Relaxed crystal structures

Ba2MoO4 (I4/mmm), relaxed in r2SCAN:
{"group": "I4/mmm", "cell": {"a": 4.027, "c": 13.547}, "sites": [["Ba", "4e", 0, 0, 0.3526], ["Mo", "2a", 0, 0, 0], ["O", "4c", 0, 0.5, 0], ["O", "4e", 0, 0, 0.1543]]}
